Cs2PtF5 (P4/mmm)

This crystal was modelled from Fr2PdF5 (P4/mmm; itself a constructed crystal) by replacing Pd by Pt, then replacing Fr by Cs.

Method
Structure relaxed by r2SCAN in the program VASP. Also run on that structure: mTASK (VASP). Relaxed separately: PBEsol (VASP) and the machine-learned potential PET-MAD-S 1.6.

Computing times, on virtual CPUs of a shared AMD EPYC server
Method | k-points | One run
r2SCAN (VASP) | 6×6×9 | 3.4 min on 6 CPUs
PBEsol (VASP) | 6×6×9 | 2.7 min on 2 CPUs
r2SCAN+rVV10 (VASP) | 6×6×9 | 7.7 min on 4 CPUs
mTASK (VASP) | 6×6×9 | 5.2 min on 4 CPUs
PET-MAD-S 1.6 | n/a | under 1 s on 1 CPU
One run is the wall time to compute the 8-atom cell from scratch, at fixed geometry with those k-points, plus any analysis of its bands, orbitals and charges, which differs between methods.

Optical values are for the mean permittivity over polarisations, from direct transitions, broadened by 0.1 eV or more, and lack excitons, local fields and phonons. They have a k-mesh of their own (10×10×14), which can leave them a few per cent off. Free electrons have Gaussian fillings of 0.2 eV here, and an assumed damping of 0.1 eV. In tests on transparent crystals, the index at 589 nm was typically 11% too high in PBEsol and 6% too high in r2SCAN. In tests on known metals, the reflectance of orange or red light was typically 5 points off, but up to 30 in coloured ones such as copper and gold. A good reflector's index mostly follows from the damping, and can be several times off. In tests on known crystals, the index and extinction at 193 nm were typically 0.1 off, and at times 0.6. mTASK is a more strongly nonlocal form of the meta-GGA TASK, made for the gaps of low-dimensional materials. The density of states is a broadened average over interpolated bands, and can be 20% or more from the value at the Fermi level itself. A review of the runs doubts the reflectance at 589 nm and refractive index at 589 nm, as the k-mesh, or the interpolation on it, may be too coarse.

Structure
The crystal is tetragonal, P4/mmm (No. 123), with a = 6.334 Å, c = 4.426 Å. Its sites are F 1b (0, 0, 1/2), 4j (0.222, 0.222, 0); Pt 1a (0, 0, 0); Cs 2e (0, 1/2, 1/2).

Properties
Formation energy (eV/atom): r2SCAN gives −2.319, PBEsol gives −2.115, PET-MAD-S 1.6 gives −2.354
Volume per atom (Å³): r2SCAN gives 22.20, PBEsol gives 21.75, PET-MAD-S 1.6 gives 22.18
Reflectance at 589 nm (%): r2SCAN gives 4.2, PBEsol gives 1.9, mTASK gives 71.7
Refractive index at 589 nm: r2SCAN gives 0.67, PBEsol gives 0.77, mTASK gives 0.11
Extinction coefficient at 193 nm: r2SCAN gives 0.15, PBEsol gives 0.46, mTASK gives 0.08
Bulk modulus (GPa): PET-MAD-S 1.6 gives 23
Density of states at E_F (states/eV per atom): r2SCAN gives 0.06, PBEsol gives 0.06, mTASK gives 0.06

It has no band gap in r2SCAN, and the states at the Fermi level are mainly Pt d and F p. The hybrid HSE06 in the program VASP has no result, as it failed a test of convergence.

Stability
At 0 K, PET-MAD-S 1.6 finds it unstable, with imaginary vibration in a supercell of 64 atoms (down to 223i cm⁻¹).